Relaxed crystal structures

AgCuO2 (P63/mmc), no spin, relaxed in r2SCAN:
{"group": "P6_3/mmc", "cell": {"a": 2.984, "c": 12.174}, "sites": [["Ag", "2c", "1/3", "2/3", 0.25], ["Cu", "2a", 0, 0, 0], ["O", "4f", "1/3", "2/3", 0.0812]]}

CaAg6O8 (Pm-3), relaxed in r2SCAN:
{"group": "Pm-3", "cell": {"a": 5.881}, "sites": [["Ca", "1a", 0, 0, 0], ["Ag", "6f", 0.2561, 0, 0.5], ["O", "8i", 0.2383, 0.2383, 0.2383]]}

Ag2TeO4 (Fd-3m), relaxed in r2SCAN:
{"group": "Fd-3m", "origin": 2, "cell": {"a": 9.384}, "sites": [["Te", "8a", 0.125, 0.125, 0.125], ["Ag", "16d", 0.5, 0.5, 0.5], ["O", "32e", 0.2383, 0.2383, 0.2383]]}

Ag4MoTeO8 (F-43m), relaxed in r2SCAN:
{"group": "F-43m", "cell": {"a": 9.338}, "sites": [["Te", "4a", 0, 0, 0], ["Mo", "4d", 0.75, 0.75, 0.75], ["Ag", "16e", 0.3773, 0.3773, 0.3773], ["O", "16e", 0.1139, 0.1139, 0.1139], ["O", "16e", 0.6402, 0.6402, 0.6402]]}

Ag2BiNbO6 (R3), relaxed in r2SCAN:
{"group": "R3", "cell": {"a": 5.552, "c": 15.864}, "sites": [["Ag", "3a", 0, 0, 0.362], ["Ag", "3a", 0, 0, 0.6312], ["Bi", "3a", 0, 0, 0.1454], ["Nb", "3a", 0, 0, 0.8428], ["O", "9b", 0.3335, 0.0578, 0.2314], ["O", "9b", 0.6999, 0.961, 0.7533]]}

AgCuO2 (R-3m), relaxed in r2SCAN:
{"group": "R-3m", "cell": {"a": 2.962, "c": 18.467}, "sites": [["Ag", "3a", 0, 0, 0], ["Cu", "3b", 0, 0, 0.5], ["O", "6c", 0, 0, 0.1119]]}

Na2Ag5CuO8 (P-4m2), relaxed in r2SCAN:
{"group": "P-4m2", "cell": {"a": 5.753, "c": 5.89}, "sites": [["Cu", "1a", 0, 0, 0], ["Ag", "1d", 0, 0, 0.5], ["Ag", "4k", 0.2439, 0.5, 0.2444], ["Na", "2g", 0, 0.5, 0.7509], ["O", "4h", 0.2338, 0.2338, 0], ["O", "4i", 0.2505, 0.2505, 0.5]]}

LiAg3O4 (Pm-3n), relaxed in r2SCAN:
{"group": "Pm-3n", "cell": {"a": 5.836}, "sites": [["Li", "2a", 0, 0, 0], ["Ag", "6c", 0.25, 0, 0.5], ["O", "8e", 0.25, 0.25, 0.25]]}

NaAg3O4 (Pm-3n), relaxed in HSE06:
{"group": "Pm-3n", "cell": {"a": 5.871}, "sites": [["Na", "2a", 0, 0, 0], ["Ag", "6c", 0.25, 0, 0.5], ["O", "8e", 0.25, 0.25, 0.25]]}

NaAg3O4 (Pmmm), relaxed in r2SCAN:
{"group": "Pmmm", "cell": {"a": 3.084, "b": 5.604, "c": 6.151}, "sites": [["Na", "1a", 0, 0, 0], ["Ag", "1d", 0.5, 0, 0.5], ["Ag", "2r", 0, 0.5, 0.2519], ["O", "4v", 0.5, 0.2482, 0.2515]]}

NaAg3O4 (P21/c), relaxed in r2SCAN:
{"group": "P2_1/c", "cell": {"a": 11.112, "b": 3.567, "c": 5.5, "beta": 103.78}, "sites": [["Ag", "2a", 0, 0, 0], ["Na", "2b", 0.5, 0, 0], ["Ag", "4e", 0.2535, 0.9927, 0.4631], ["O", "4e", 0.1498, 0.3358, 0.201], ["O", "4e", 0.3581, 0.6563, 0.7265]]}
